Relaxed point defects in YVO4 (I41/a)

Each is one defect in a periodic cell, named by the atoms that it adds and removes. Nearby atoms may have rearranged, and its site needn't be the most stable one. Unless it was free, the lattice is the bulk crystal's, which may come from another functional.

Zn in place of one Y atom (O40V10Y9Zn, charge +1), loosely relaxed in r2SCAN:
60
Lattice="7.5419 2.514 -5.6017 -2.514 7.5419 -5.6017 7.5419 2.514 5.6017" pbc="T T T"
O 4.971 9.754 -8.199
O 4.11 7.321 -7.85
Y 7.58 6.303 -7.065
V 4.738 8.514 -6.798
O 6.297 8.138 -6.211
O 1.273 8.024 -6.125
O 8.738 9.554 -6.117
O 3.63 9.558 -5.985
O 3.909 7.129 -5.247
O 6.459 5.573 -5.096
O 8.793 7.046 -5.148
O -1.314 7.148 -5.123
O 1.282 5.587 -5.035
O 11.314 10.648 -4.972
Zn 7.834 3.945 -4.681
V 5.115 6.254 -4.259
Y 2.556 3.792 -4.188
V 10.002 6.229 -4.217
V -0.093 6.307 -4.223
Y 2.454 8.791 -4.169
Y 7.512 8.766 -4.234
V 10.059 11.313 -4.044
O 9.222 4.889 -3.416
O -0.814 5.047 -3.285
O 4.35 5.027 -3.323
O 5.738 7.555 -3.325
O 9.281 9.968 -3.327
O 0.571 7.542 -3.217
O 10.734 7.458 -3.248
O 6.112 2.501 -3.026
O 3.546 2.43 -2.477
O 6.813 10.023 -2.356
O 1.84 4.972 -2.295
O 11.827 5.004 -2.261
O 8.193 7.546 -2.324
O 3.209 7.574 -2.304
O 13.336 7.564 -2.313
O 6.801 5.069 -2.157
V 2.622 1.238 -1.533
Y 10.069 3.845 -1.391
V 2.49 6.301 -1.387
V 12.626 6.291 -1.381
Y 9.957 8.63 -1.372
Y 5.032 8.816 -1.379
Y 5.049 3.863 -1.34
V 7.524 6.312 -1.304
O 1.417 2.093 -0.664
O 3.797 5.637 -0.463
O 8.936 5.628 -0.506
O 13.93 5.615 -0.485
O 11.39 7.049 -0.43
O 6.266 7.117 -0.388
O 8.791 3.053 0.425
O 3.795 3.054 0.498
O 11.436 4.526 0.527
O 6.303 4.563 0.527
V 7.56 3.772 1.411
Y 4.99 6.259 1.443
O 6.8 2.503 2.313
O 8.356 5.04 2.296

Zn in place of one Y atom (O40V10Y9Zn, charge +3, atomic moments summing to 1.7 μB), loosely relaxed in r2SCAN:
60
Lattice="7.5419 2.514 -5.6017 -2.514 7.5419 -5.6017 7.5419 2.514 5.6017" pbc="T T T"
O 5.348 9.914 -7.999
O 3.961 7.51 -7.862
Y 7.625 6.306 -7.105
V 4.529 8.226 -6.435
O 1.269 7.998 -6.177
O 6.198 7.976 -6.156
O 8.641 9.493 -6.175
O 8.798 7.03 -5.162
O 3.791 7.131 -5.217
O 1.275 5.561 -5.057
O -1.321 7.161 -5.138
O 6.552 5.492 -5.038
Zn 7.944 3.981 -4.8
O 11.251 10.842 -4.792
V 5.15 6.115 -4.281
V -0.092 6.303 -4.256
Y 7.4 8.673 -4.283
Y 2.552 3.787 -4.226
V 9.993 6.257 -4.198
Y 2.38 8.862 -4.125
V 9.79 11.26 -4.016
O 9.225 4.888 -3.442
O 9.151 9.817 -3.436
O 4.405 4.946 -3.306
O -0.814 5.089 -3.265
O 5.646 7.441 -3.345
O 0.58 7.549 -3.269
O 6.992 2.804 -3.186
O 10.735 7.486 -3.225
O 3.902 2.295 -2.585
O 8.116 7.494 -2.354
O 1.922 4.918 -2.303
O 11.773 5.066 -2.258
O 3.143 7.608 -2.289
O 13.335 7.641 -2.308
O 6.793 9.966 -2.345
O 6.763 5.05 -2.092
V 2.672 1.183 -1.638
Y 10.006 3.827 -1.422
V 2.45 6.309 -1.393
V 12.616 6.339 -1.41
Y 9.869 8.544 -1.416
Y 4.962 8.811 -1.359
V 7.484 6.31 -1.26
Y 4.977 3.965 -1.235
O 1.542 2.098 -0.747
O 6.159 2.094 -0.453
O 13.91 5.639 -0.547
O 8.941 5.652 -0.523
O 3.773 5.745 -0.415
O 11.459 7.141 -0.363
O 6.234 7.158 -0.357
O 8.739 3.016 0.399
O 3.785 3.089 0.502
O 11.284 4.443 0.451
O 6.312 4.629 0.574
V 7.558 3.769 1.407
Y 4.951 6.351 1.483
O 6.782 2.494 2.294
O 8.46 4.978 2.311

Zn in place of one Y atom (O40V10Y9Zn, charge +2, atomic moments summing to 0.9 μB), loosely relaxed in r2SCAN:
60
Lattice="7.5419 2.514 -5.6017 -2.514 7.5419 -5.6017 7.5419 2.514 5.6017" pbc="T T T"
O 5.018 9.826 -8.085
O 4.014 7.44 -7.9
Y 7.617 6.3 -7.09
V 4.605 8.311 -6.566
O 6.253 8.071 -6.194
O 8.697 9.532 -6.156
O 1.275 8.012 -6.139
O 3.869 7.169 -5.276
O 8.793 7.046 -5.16
O 6.512 5.532 -5.068
O -1.334 7.152 -5.094
O 1.277 5.571 -5.048
O 11.272 10.674 -4.95
Zn 7.847 3.949 -4.685
V 5.144 6.189 -4.287
Y 7.485 8.754 -4.263
Y 2.569 3.775 -4.197
V 9.995 6.243 -4.215
V -0.09 6.311 -4.231
Y 2.411 8.838 -4.152
V 10.004 11.306 -4
O 9.226 4.889 -3.434
O 5.704 7.499 -3.359
O 9.228 9.929 -3.376
O 4.392 5.004 -3.321
O -0.821 5.076 -3.272
O 6.496 2.623 -3.246
O 10.729 7.474 -3.24
O 0.591 7.55 -3.24
O 3.726 2.378 -2.512
O 1.883 4.954 -2.309
O 11.793 5.039 -2.257
O 8.154 7.52 -2.349
O 3.193 7.588 -2.312
O 13.334 7.603 -2.309
O 6.812 10.002 -2.348
O 6.816 5.049 -2.135
V 2.658 1.224 -1.577
Y 10.028 3.831 -1.414
V 2.479 6.311 -1.397
V 12.618 6.316 -1.391
Y 9.904 8.588 -1.404
Y 5.009 8.821 -1.372
Y 5.019 3.916 -1.304
V 7.518 6.306 -1.287
O 1.481 2.088 -0.69
O 8.966 5.649 -0.52
O 13.923 5.627 -0.528
O 3.793 5.671 -0.456
O 6.141 2.078 -0.435
O 6.249 7.122 -0.394
O 11.435 7.117 -0.384
O 8.779 3.046 0.409
O 3.798 3.083 0.5
O 11.447 4.506 0.517
O 6.322 4.597 0.542
V 7.566 3.772 1.41
Y 4.979 6.291 1.453
O 6.795 2.494 2.292
O 8.41 5.014 2.307

Zn in place of one Y atom (O112V28Y27Zn, charge -1), loosely relaxed in r2SCAN:
168
Lattice="0 -5.0279 -11.2035 -2.514 12.5698 -5.6017 12.5698 -2.514 5.6017" pbc="T T T"
V -0.047 6.322 -15.408
O -0.745 5.02 -14.497
O 1.777 5.004 -13.5
O -1.784 7.529 -13.475
Y 0.006 -1.278 -12.583
V 2.511 1.261 -12.603
Y -0.007 3.781 -12.598
Y 5.031 3.778 -12.598
V 2.507 6.292 -12.603
O 3.8 0.535 -11.704
O 1.231 2.002 -11.701
O -1.239 5.533 -11.67
O 3.786 5.558 -11.694
O 1.227 7.027 -11.702
O 3.784 -1.997 -10.714
O 1.247 -0.509 -10.731
O -1.238 3.022 -10.702
O 3.791 3.042 -10.706
O 8.809 3.027 -10.726
O 1.237 4.514 -10.701
O 6.266 4.515 -10.707
O -1.24 8.068 -10.699
Zn 0.04 -3.747 -9.967
Y 5.008 -3.769 -9.802
V 2.481 -1.293 -9.804
V 7.536 -1.258 -9.798
Y 0.006 1.241 -9.802
Y 5.027 1.26 -9.798
Y 10.045 1.277 -9.797
V 2.515 3.776 -9.798
V 7.569 3.807 -9.798
Y -0.006 6.292 -9.805
Y 5.046 6.289 -9.803
O 1.708 -2.585 -8.965
O 3.249 -5.013 -8.884
O 6.794 -2.533 -8.893
O 3.233 -0.01 -8.892
O 8.27 0.022 -8.895
O 1.78 2.496 -8.896
O 6.814 2.52 -8.888
O 3.257 5.051 -8.89
O 8.329 5.083 -8.941
O 1.776 7.52 -8.899
O -1.783 10.085 -8.885
O 5.764 -5.003 -7.908
O 4.26 -2.531 -7.916
O 9.314 -2.527 -7.915
O 0.734 0.032 -7.907
O 5.757 0.021 -7.908
O 10.789 0.013 -7.897
O -0.736 2.504 -7.902
O 4.29 2.493 -7.912
O 9.32 2.48 -7.906
O 5.788 5.05 -7.913
O 0.734 5.053 -7.908
O -0.743 7.535 -7.895
O 4.29 7.524 -7.907
O 0.736 10.072 -7.913
Y 2.458 -3.769 -7.037
Y 7.548 -3.774 -6.995
V 5.019 -1.263 -7.01
V 10.057 -1.266 -6.992
V -0.002 -1.244 -6.983
Y 2.514 1.245 -7.01
Y 7.54 1.269 -7.009
V 0.001 3.777 -6.996
V 5.035 3.775 -7.014
V 10.054 3.765 -6.989
Y 2.514 6.293 -7.003
Y 7.595 6.288 -7.039
V -0.009 8.814 -6.99
V 5.029 8.8 -7
O 11.32 -7.008 -6.108
O 8.778 -5.547 -6.094
O 1.295 -1.988 -6.096
O 6.3 -1.996 -6.104
O 11.328 -2.019 -6.087
O 3.758 -0.523 -6.09
O 8.774 -0.526 -6.094
O 1.285 3.038 -6.101
O 6.296 3.037 -6.09
O 3.761 4.514 -6.104
O 8.759 4.504 -6.095
O 1.273 8.073 -6.093
O 6.307 8.067 -6.099
O 3.743 9.536 -6.096
O -1.276 9.57 -6.081
O 11.395 -4.566 -5.055
O 6.308 -4.502 -5.104
O 8.813 -3.055 -5.112
O 3.748 -3.041 -5.114
O 1.275 0.518 -5.109
O 6.308 0.518 -5.102
O 3.752 1.99 -5.111
O 8.774 1.992 -5.105
O 1.277 5.553 -5.11
O 6.309 5.563 -5.116
O -1.283 7.033 -5.105
O 3.743 7.029 -5.109
O 8.785 7.029 -5.106
O 1.239 10.6 -5.113
O -1.338 12.125 -5.056
V 5.023 -3.769 -4.205
V 10.101 -3.802 -4.203
Y 2.511 -1.263 -4.202
Y 7.553 -1.273 -4.204
V -0.002 1.259 -4.205
V 5.03 1.257 -4.202
V 10.057 1.26 -4.202
Y 2.52 3.772 -4.204
Y 7.54 3.783 -4.206
V -0.003 6.289 -4.203
V 5.029 6.292 -4.212
V 10.055 6.294 -4.192
Y 2.496 8.818 -4.2
Y 7.542 8.802 -4.201
O 9.319 -5.04 -3.281
O 5.758 -2.488 -3.3
O 10.793 -2.494 -3.294
O 4.291 -0.019 -3.293
O 9.319 -0.017 -3.295
O 0.741 2.533 -3.3
O 5.768 2.536 -3.297
O 10.788 2.536 -3.288
O -0.733 5.015 -3.292
O 4.299 5.01 -3.305
O 9.318 5.012 -3.29
O 0.729 7.569 -3.297
O 5.759 7.568 -3.299
O 4.283 10.039 -3.294
O 11.836 -4.999 -2.271
O 8.271 -2.484 -2.299
O 1.78 -0.032 -2.303
O 6.807 -0.021 -2.306
O 3.26 2.537 -2.32
O 8.274 2.539 -2.305
O 1.783 5.01 -2.31
O 6.808 5.012 -2.304
O 3.243 7.568 -2.308
O 8.274 7.568 -2.304
O 6.795 10.039 -2.319
Y 5.019 -1.253 -1.396
Y 10.057 -1.262 -1.399
V 2.514 1.26 -1.409
V 7.541 1.258 -1.402
Y 5.02 3.775 -1.399
Y 10.05 3.776 -1.394
V 7.542 6.292 -1.395
Y 10.046 8.834 -1.37
O 11.287 -3.011 -0.468
O 3.791 0.523 -0.493
O 8.822 0.526 -0.496
O 1.246 1.992 -0.515
O 6.262 1.992 -0.495
O 11.295 2.005 -0.488
O 8.819 5.548 -0.491
O 6.253 7.017 -0.497
O 8.811 -1.987 0.494
O 6.262 -0.52 0.498
O 11.294 -0.505 0.494
O 8.814 3.034 0.497
O 6.26 4.505 0.498
V 7.539 -1.253 1.406
Y 10.061 1.262 1.405
O 11.827 -2.52 2.315
O 8.278 0.027 2.309
O 10.791 0.041 3.302
V 10.057 -1.255 4.197
